Relaxed structures: BaAl2Sn2

In BaAl2Sn2, every Sn atom was replaced by Zn, Ga or Cd. Each began in the structure of BaAl2Sn2, and the atoms and the lattice relaxed within its symmetry.

BaAl2Sn2 (I4/mmm), relaxed in PBEsol (our DFT code):
{"group": "I4/mmm", "cell": {"a": 4.594, "c": 12.725}, "sites": [["Al", "4d", 0, 0.5, 0.25], ["Ba", "2a", 0, 0, 0], ["Sn", "4e", 0, 0, 0.3745]]}

BaAl2Sn2 (I4/mmm), relaxed in LDA (GPAW):
{"group": "I4/mmm", "cell": {"a": 4.565, "c": 12.549}, "sites": [["Al", "4d", 0, 0.5, 0.25], ["Ba", "2a", 0, 0, 0], ["Sn", "4e", 0, 0, 0.3742]]}

BaAl2Sn2 (I4/mmm), relaxed in TM (VASP):
{"group": "I4/mmm", "cell": {"a": 4.599, "c": 12.539}, "sites": [["Al", "4d", 0, 0.5, 0.25], ["Ba", "2a", 0, 0, 0], ["Sn", "4e", 0, 0, 0.3745]]}

BaAl2Sn2 (I4/mmm), relaxed in HSE06 (our DFT code) (doubtful: it relaxed to a cell whose proportions differ from the given one's by over 8%):
{"group": "I4/mmm", "cell": {"a": 4.493, "c": 13.894}, "sites": [["Al", "4d", 0, 0.5, 0.25], ["Ba", "2a", 0, 0, 0], ["Sn", "4e", 0, 0, 0.3699]]}

BaAl2Sn2 (I4/mmm), relaxed in rev-vdW-DF2 (CP2K):
{"group": "I4/mmm", "cell": {"a": 4.672, "c": 13.259}, "sites": [["Al", "4d", 0, 0.5, 0.25], ["Ba", "2a", 0, 0, 0], ["Sn", "4e", 0, 0, 0.3729]]}

BaAl2Zn2 (I4/mmm), relaxed in LDA (GPAW):
{"group": "I4/mmm", "cell": {"a": 4.308, "c": 11.254}, "sites": [["Al", "4d", 0, 0.5, 0.25], ["Ba", "2a", 0, 0, 0], ["Zn", "4e", 0, 0, 0.3817]]}

BaAl2Zn2 (I4/mmm), relaxed in TM (VASP):
{"group": "I4/mmm", "cell": {"a": 4.323, "c": 11.447}, "sites": [["Al", "4d", 0, 0.5, 0.25], ["Ba", "2a", 0, 0, 0], ["Zn", "4e", 0, 0, 0.3827]]}

BaAl2Zn2 (I4/mmm), relaxed in r2SCAN (our DFT code):
{"group": "I4/mmm", "cell": {"a": 4.373, "c": 11.627}, "sites": [["Al", "4d", 0, 0.5, 0.25], ["Ba", "2a", 0, 0, 0], ["Zn", "4e", 0, 0, 0.3792]]}

BaAl2Zn2 (I4/mmm), relaxed in HSE06 (our DFT code):
{"group": "I4/mmm", "cell": {"a": 4.41, "c": 11.644}, "sites": [["Al", "4d", 0, 0.5, 0.25], ["Ba", "2a", 0, 0, 0], ["Zn", "4e", 0, 0, 0.38]]}

BaAl2Zn2 (I4/mmm), relaxed in rev-vdW-DF2 (CP2K):
{"group": "I4/mmm", "cell": {"a": 4.417, "c": 11.62}, "sites": [["Al", "4d", 0, 0.5, 0.25], ["Ba", "2a", 0, 0, 0], ["Zn", "4e", 0, 0, 0.3803]]}

BaAl2Ga2 (I4/mmm), relaxed in PBEsol (our DFT code):
{"group": "I4/mmm", "cell": {"a": 4.444, "c": 11.031}, "sites": [["Al", "4d", 0, 0.5, 0.25], ["Ba", "2a", 0, 0, 0], ["Ga", "4e", 0, 0, 0.3818]]}

BaAl2Ga2 (I4/mmm), relaxed in LDA (GPAW):
{"group": "I4/mmm", "cell": {"a": 4.416, "c": 10.979}, "sites": [["Al", "4d", 0, 0.5, 0.25], ["Ba", "2a", 0, 0, 0], ["Ga", "4e", 0, 0, 0.3821]]}

BaAl2Ga2 (I4/mmm), relaxed in TM (VASP):
{"group": "I4/mmm", "cell": {"a": 4.436, "c": 11.006}, "sites": [["Al", "4d", 0, 0.5, 0.25], ["Ba", "2a", 0, 0, 0], ["Ga", "4e", 0, 0, 0.3814]]}

BaAl2Ga2 (I4/mmm), relaxed in HSE06 (our DFT code):
{"group": "I4/mmm", "cell": {"a": 4.499, "c": 11.117}, "sites": [["Al", "4d", 0, 0.5, 0.25], ["Ba", "2a", 0, 0, 0], ["Ga", "4e", 0, 0, 0.3811]]}

BaAl2Ga2 (I4/mmm), relaxed in rev-vdW-DF2 (CP2K):
{"group": "I4/mmm", "cell": {"a": 4.517, "c": 11.237}, "sites": [["Al", "4d", 0, 0.5, 0.25], ["Ba", "2a", 0, 0, 0], ["Ga", "4e", 0, 0, 0.3804]]}

BaAl2Cd2 (I4/mmm), relaxed in LDA (GPAW):
{"group": "I4/mmm", "cell": {"a": 4.533, "c": 11.692}, "sites": [["Al", "4d", 0, 0.5, 0.25], ["Ba", "2a", 0, 0, 0], ["Cd", "4e", 0, 0, 0.38]]}

BaAl2Cd2 (I4/mmm), relaxed in TM (VASP):
{"group": "I4/mmm", "cell": {"a": 4.576, "c": 11.924}, "sites": [["Al", "4d", 0, 0.5, 0.25], ["Ba", "2a", 0, 0, 0], ["Cd", "4e", 0, 0, 0.3806]]}

BaAl2Cd2 (I4/mmm), relaxed in HSE06 (our DFT code):
{"group": "I4/mmm", "cell": {"a": 4.64, "c": 12.102}, "sites": [["Al", "4d", 0, 0.5, 0.25], ["Ba", "2a", 0, 0, 0], ["Cd", "4e", 0, 0, 0.3792]]}

BaAl2Cd2 (I4/mmm), relaxed in rev-vdW-DF2 (CP2K):
{"group": "I4/mmm", "cell": {"a": 4.658, "c": 12.115}, "sites": [["Al", "4d", 0, 0.5, 0.25], ["Ba", "2a", 0, 0, 0], ["Cd", "4e", 0, 0, 0.3805]]}

BaAl2Ga2 (I4/mmm), held on the lattice of BaAl2Sn2, relaxed in PBEsol (our DFT code):
{"group": "I4/mmm", "cell": {"a": 4.594, "c": 12.725}, "sites": [["Al", "4d", 0, 0.5, 0.25], ["Ba", "2a", 0, 0, 0], ["Ga", "4e", 0, 0, 0.3716]]}

BaAl2Ga2 (I4/mmm), held on the lattice of BaAl2Sn2, relaxed in LDA (GPAW):
{"group": "I4/mmm", "cell": {"a": 4.564, "c": 12.554}, "sites": [["Al", "4d", 0, 0.5, 0.25], ["Ba", "2a", 0, 0, 0], ["Ga", "4e", 0, 0, 0.3733]]}

BaAl2Ga2 (I4/mmm), held on the lattice of BaAl2Sn2, relaxed in HSE06 (our DFT code) (doubtful: it relaxed to a cell whose proportions differ from the given one's by over 8%):
{"group": "I4/mmm", "cell": {"a": 4.493, "c": 13.894}, "sites": [["Al", "4d", 0, 0.5, 0.25], ["Ba", "2a", 0, 0, 0], ["Ga", "4e", 0, 0, 0.3632]]}

BaAl2Ga2 (I4/mmm), held on the lattice of BaAl2Sn2, relaxed in rev-vdW-DF2 (CP2K):
{"group": "I4/mmm", "cell": {"a": 4.664, "c": 13.308}, "sites": [["Al", "4d", 0, 0.5, 0.25], ["Ba", "2a", 0, 0, 0], ["Ga", "4e", 0, 0, 0.3669]]}
